Relaxed point defects in CdAl2S4 (Fd-3m)

Each is one defect in a periodic cell, named by the atoms that it adds and removes. Nearby atoms may have rearranged, and its site needn't be the most stable one. Unless it was free, the lattice is the bulk crystal's, which may come from another functional.

Cl in place of one S atom (Al16Cd8ClS31, charge -1), relaxed in r2SCAN+rVV10:
56
Lattice="0 0 10.2681 0 -10.2681 0 10.2681 0 0" pbc="T T T"
Al 5.155 -10.26 0.005
Al 0.006 -5.107 0.005
S 7.503 -10.111 0.151
S 5.315 -7.808 0.166
S 2.456 -4.945 0.174
S 0.138 -2.755 0.154
Cd 0.402 -9.869 0.394
Cd 6.4 -3.878 1.279
S 7.617 -7.827 2.437
S 2.438 -2.663 2.438
S 5.315 -10.098 2.456
S 0.172 -4.966 2.455
Cl 2.625 -7.656 2.61
Al 5.235 -7.711 2.552
Al 2.558 -5.041 2.552
Al 10.262 -2.531 2.601
Al 7.748 -0.001 2.591
S 4.946 -5.317 2.696
S 7.831 -2.431 2.717
S 10.163 -0.119 2.795
Cd 9.033 -6.366 3.9
Cd 3.866 -1.219 3.882
S 4.949 -7.566 4.946
S 2.716 -5.325 4.935
S 10.112 -2.439 5.009
S 7.827 -0.157 4.991
Al 5.127 -5.136 5.128
Al 7.694 -2.564 5.137
Al 0.005 -10.262 5.154
Al 2.559 -7.709 5.219
S 2.455 -10.086 5.321
S 0.175 -7.812 5.297
S 7.527 -4.984 5.283
S 5.269 -2.719 5.272
Cd 6.4 -8.987 6.385
Cd 1.288 -3.892 6.371
S 0.138 -10.108 7.507
S 5.272 -4.993 7.544
S 2.435 -7.827 7.598
S 7.552 -2.711 7.553
Al 10.26 -7.661 7.732
Al 7.696 -5.127 7.703
Al 5.13 -2.563 7.703
Al 2.589 -0.002 7.745
S 7.828 -7.547 7.834
S 10.114 -5.253 7.828
S 2.704 -2.431 7.835
S 4.995 -0.144 7.827
Cd 3.867 -6.384 9.042
Cd 8.991 -1.258 9.005
S 10.165 -7.465 10.144
S 7.828 -5.271 10.11
S 4.995 -2.438 10.122
S 2.803 -0.111 10.154
Al 7.749 -7.671 10.263
Al 2.589 -2.519 10.263

Cl in place of one S atom (Al16Cd8ClS31, atomic moments summing to 0.4 μB), relaxed in r2SCAN+rVV10:
56
Lattice="0 0 10.2681 0 -10.2681 0 10.2681 0 0" pbc="T T T"
S 7.567 -10.104 0.159
S 5.31 -7.831 0.156
S 2.431 -4.95 0.165
S 0.152 -2.689 0.158
Cd 0.543 -9.728 0.537
Cd 6.402 -3.876 1.288
S 5.31 -10.109 2.433
S 7.598 -7.832 2.432
S 0.163 -4.965 2.433
S 2.434 -2.669 2.432
Al 5.219 -7.715 2.55
Cl 2.612 -7.669 2.596
Al 2.555 -5.043 2.55
Al 10.261 -2.539 2.607
Al 7.732 -0.004 2.601
S 4.94 -5.323 2.689
S 7.833 -2.43 2.719
S 10.138 -0.132 2.801
Cd 9.017 -6.385 3.879
Cd 3.858 -1.23 3.873
S 4.94 -7.575 4.941
S 2.701 -5.333 4.93
S 10.113 -2.427 5.016
S 7.84 -0.155 5.004
Al 5.123 -5.141 5.123
Al 7.689 -2.571 5.131
Al -0.001 -10.266 5.192
Al 2.555 -7.714 5.219
S 2.431 -10.099 5.315
S 0.163 -7.831 5.299
S 7.53 -4.991 5.273
S 5.264 -2.725 5.264
Cd 6.402 -8.976 6.388
Cd 1.298 -3.885 6.379
S 5.264 -5.001 7.539
S 7.542 -2.722 7.542
S 0.152 -10.104 7.575
S 2.434 -7.832 7.594
Al 10.261 -7.655 7.725
Al 7.689 -5.133 7.693
Al 5.127 -2.573 7.692
Al 2.602 -0.005 7.731
S 7.833 -7.545 7.834
S 10.113 -5.246 7.837
S 2.711 -2.432 7.832
S 5.009 -0.147 7.836
Cd 3.858 -6.391 9.033
Cd 8.957 -1.291 8.972
S 10.138 -7.463 10.132
S 7.84 -5.259 10.109
S 5.008 -2.427 10.118
S 2.805 -0.132 10.132
Al 5.189 -10.265 10.266
Al 7.732 -7.662 10.261
Al -0.001 -5.072 10.266
Al 2.601 -2.533 10.259
